Relaxed point defects in Al8C3N4 (R-3m)

Each is one defect in a periodic cell, named by the atoms that it adds and removes. Nearby atoms may have rearranged, and its site needn't be the most stable one. Unless it was free, the lattice is the bulk crystal's, which may come from another functional.

One N vacancy (Al56C21N27), relaxed in r2SCAN:
104
Lattice="6.4263 5.5653 0 -8.0329 2.7827 0 -16.0658 -12.9858 18.4503" pbc="T T T"
C 0 0 0
C -4.821 2.782 0.003
C -1.605 2.781 0.003
C 1.606 2.781 0.002
C -3.213 5.567 0.003
C -0.001 5.566 0.002
C 3.215 5.566 0.002
Al -4.821 0.928 0.965
Al -1.597 0.922 0.978
Al -6.436 3.705 0.978
Al -3.213 3.711 0.963
Al 0 3.71 0.965
Al 3.214 3.712 0.965
Al -1.607 6.505 0.978
N -8.033 0.929 2.822
N -4.823 0.928 2.805
N -1.606 0.928 2.822
N -6.427 3.711 2.822
N -3.213 3.711 2.802
N 0.002 3.708 2.806
N 3.215 3.714 2.805
Al -9.641 0 3.451
Al -6.427 -0.004 3.452
Al -3.217 0.004 3.452
Al -4.819 2.783 3.45
Al -1.607 2.785 3.451
Al 1.611 2.785 3.452
Al -8.033 2.783 3.574
N -4.796 -2.766 5.292
N -9.649 -0.011 5.291
N -6.425 -0.028 5.292
N -3.239 0.013 5.292
N -4.805 2.781 5.291
N -1.613 2.797 5.291
Al -9.639 -1.855 6.004
Al -6.409 -1.883 6.008
Al -3.197 -1.825 6.008
Al -8.033 0.734 6.025
Al -4.853 0.927 6.008
Al -1.775 1.025 6.025
Al -6.258 3.808 6.025
C -8.037 -4.636 7.911
C -12.849 -1.852 7.91
C -9.639 -1.855 7.93
C -6.427 -1.855 7.933
C -3.213 -1.855 7.933
C -8.032 0.923 7.911
C -4.82 0.928 7.933
Al -14.459 -2.783 8.274
Al -11.242 -2.788 8.333
Al -8.03 -2.777 8.333
Al -4.821 -2.775 8.333
Al -9.646 -0.001 8.333
Al -6.419 -0.003 8.333
Al -3.219 -0.005 8.333
Al -14.458 -4.631 10.177
Al -11.247 -4.637 10.165
Al -8.028 -4.642 10.177
Al -12.859 -1.858 10.177
Al -9.64 -1.855 10.165
Al -6.427 -1.856 10.165
Al -3.212 -1.855 10.166
C -12.854 -5.565 10.516
C -9.639 -5.564 10.516
C -14.459 -2.783 10.515
C -11.249 -2.78 10.515
C -8.034 -2.786 10.515
C -4.819 -2.784 10.516
C -9.636 0.001 10.515
Al -11.246 -8.349 12.461
Al -16.065 -5.566 12.46
Al -12.853 -5.566 12.461
Al -9.639 -5.565 12.461
Al -14.459 -2.783 12.462
Al -11.246 -2.783 12.46
Al -8.033 -2.784 12.46
N -16.066 -7.421 13.141
N -12.853 -7.421 13.141
N -9.639 -7.421 13.141
N -14.459 -4.638 13.143
N -11.246 -4.638 13.141
N -8.033 -4.638 13.142
N -12.853 -1.856 13.143
Al -19.279 -7.422 14.98
Al -16.066 -7.421 14.978
Al -12.852 -7.421 14.978
Al -9.639 -7.421 14.978
Al -14.459 -4.639 14.98
Al -11.246 -4.638 14.979
Al -8.033 -4.639 14.979
N -20.886 -8.349 15.641
N -17.672 -8.348 15.641
N -14.459 -8.349 15.64
N -11.246 -8.349 15.64
N -16.066 -5.566 15.64
N -12.852 -5.567 15.641
N -9.639 -5.566 15.64
Al -16.065 -11.133 17.477
Al -20.889 -8.352 17.478
Al -17.673 -8.344 17.478
Al -14.459 -8.348 17.477
Al -11.244 -8.348 17.477
Al -16.066 -5.565 17.477
Al -12.848 -5.568 17.478
